Relaxed crystal structures

IO2F (P212121), relaxed in r2SCAN+D4:
{"group": "P2_12_12_1", "cell": {"a": 5.417, "b": 5.622, "c": 7.635}, "sites": [["I", "4a", 0.2066, 0.1066, 0.1666], ["O", "4a", 0.0657, 0.4464, 0.2569], ["O", "4a", 0.1022, 0.1677, 0.9501], ["F", "4a", 0.1335, 0.1782, 0.5824]]}

WO2I2 (Imm2), relaxed in r2SCAN+D4:
{"group": "Imm2", "cell": {"a": 3.775, "b": 17.057, "c": 3.85}, "sites": [["W", "2a", 0, 0, 0], ["O", "2a", 0, 0, 0.5362], ["O", "2b", 0, 0.5, 0.5415], ["I", "4d", 0, 0.1575, 0.05]]}

IClO4 (C2/c), relaxed in r2SCAN+D4:
{"group": "C2/c", "cell": {"a": 4.738, "b": 9.897, "c": 10.136, "beta": 104.25}, "sites": [["I", "4a", 0, 0, 0], ["Cl", "4e", 0, 0.2045, 0.25], ["O", "8f", -0.1966, 0.1131, 0.1474], ["O", "8f", 0.1831, 0.28, 0.187]]}

AsIO4 (C2/c), relaxed in r2SCAN+D4:
{"group": "C2/c", "cell": {"a": 8.966, "b": 4.631, "c": 8.957, "beta": 88.74}, "sites": [["I", "4c", 0.25, 0.25, 0], ["As", "4e", 0, 0.5436, 0.25], ["O", "8f", 0.1493, 0.3294, 0.2137], ["O", "8f", 0.0373, 0.7594, 0.398]]}

AsIO4 (P4/n), relaxed in r2SCAN+D4:
{"group": "P4/n", "origin": 2, "cell": {"a": 6.511, "c": 4.48}, "sites": [["As", "2a", 0.25, 0.75, 0], ["I", "2c", 0.25, 0.25, 0.2066], ["O", "8g", 0.3425, 0.5632, 0.2272]]}

SbIO2F4 (C2), relaxed in r2SCAN+D4:
{"group": "C2", "cell": {"a": 8.982, "b": 5.933, "c": 4.974, "beta": 106.36}, "sites": [["Sb", "2a", 0, 0, 0], ["I", "2b", 0, 0.4176, 0.5], ["O", "4c", 0.0962, 0.2156, 0.3023], ["F", "4c", 0.0826, -0.2367, 0.2629], ["F", "4c", 0.1866, -0.0003, -0.1027]]}

NbIO2F4 (C2), relaxed in r2SCAN+D4:
{"group": "C2", "cell": {"a": 8.301, "b": 5.831, "c": 5.445, "beta": 104.52}, "sites": [["Nb", "2a", 0, 0, 0], ["I", "2b", 0, 0.4374, 0.5], ["O", "4c", 0.0488, 0.2173, 0.2707], ["F", "4c", 0.0653, -0.2502, 0.2523], ["F", "4c", 0.2197, -0.0374, -0.0359]]}

SbIO2F4 (P-1), relaxed in r2SCAN+D4:
{"group": "P-1", "cell": {"a": 5.052, "b": 6.906, "c": 8.979, "alpha": 112.17, "beta": 96.27, "gamma": 74.53}, "sites": [["Sb", "2i", -0.0445, -0.0848, 0.1204], ["I", "2i", -0.4463, 0.44, 0.2429], ["O", "2i", 0.2364, 0.0254, 0.0646], ["O", "2i", -0.2103, 0.2045, 0.2854], ["F", "2i", 0.6985, -0.21, 0.1636], ["F", "2i", 0.1846, -0.1683, 0.2802], ["F", "2i", -0.1331, 0.3743, 0.0354], ["F", "2i", 0.2839, 0.4585, 0.3824]]}

BIO2F2 (Cc), relaxed in r2SCAN+D4:
{"group": "Cc", "cell": {"a": 8.876, "b": 4.417, "c": 8.541, "beta": 88.42}, "sites": [["I", "4a", 0.214, 0.2946, 0.011], ["B", "4a", 0.0075, 0.5693, 0.2545], ["O", "4a", 0.1339, 0.3714, 0.2164], ["O", "4a", 0.0304, 0.7333, 0.4012], ["F", "4a", -0.1262, 0.3943, 0.2691], ["F", "4a", -0.0173, 0.7843, 0.1354]]}

SbIO2F4 (P-1), relaxed in r2SCAN+D4:
{"group": "P-1", "cell": {"a": 7.709, "b": 7.663, "c": 5.435, "alpha": 78.35, "beta": 55.21, "gamma": 83.54}, "sites": [["Sb", "2i", 0.2358, -0.2325, -0.0195], ["I", "2i", 0.2262, 0.2239, 0.0029], ["O", "2i", 0.1736, -0.022, 0.1751], ["O", "2i", -0.0707, -0.2567, 0.1766], ["F", "2i", 0.5328, -0.2174, -0.1939], ["F", "2i", 0.2957, -0.443, -0.198], ["F", "2i", 0.2037, -0.3768, 0.3278], ["F", "2i", 0.2805, -0.0953, -0.3809]]}

TaIO2F4 (C2), relaxed in r2SCAN+D4:
{"group": "C2", "cell": {"a": 8.26, "b": 5.902, "c": 5.444, "beta": 103.77}, "sites": [["Ta", "2a", 0, 0, 0], ["I", "2b", 0, 0.4319, 0.5], ["O", "4c", 0.0502, 0.2174, 0.2705], ["F", "4c", 0.0612, -0.243, 0.2504], ["F", "4c", 0.2228, -0.0254, -0.0336]]}

AsIO2F4 (C2), relaxed in r2SCAN+D4:
{"group": "C2", "cell": {"a": 8.898, "b": 5.736, "c": 4.705, "beta": 106.29}, "sites": [["As", "2a", 0, 0, 0], ["I", "2b", 0, 0.413, 0.5], ["O", "4c", 0.0979, 0.209, 0.2845], ["F", "4c", 0.0846, -0.2241, 0.2527], ["F", "4c", 0.1665, -0.0023, -0.1206]]}
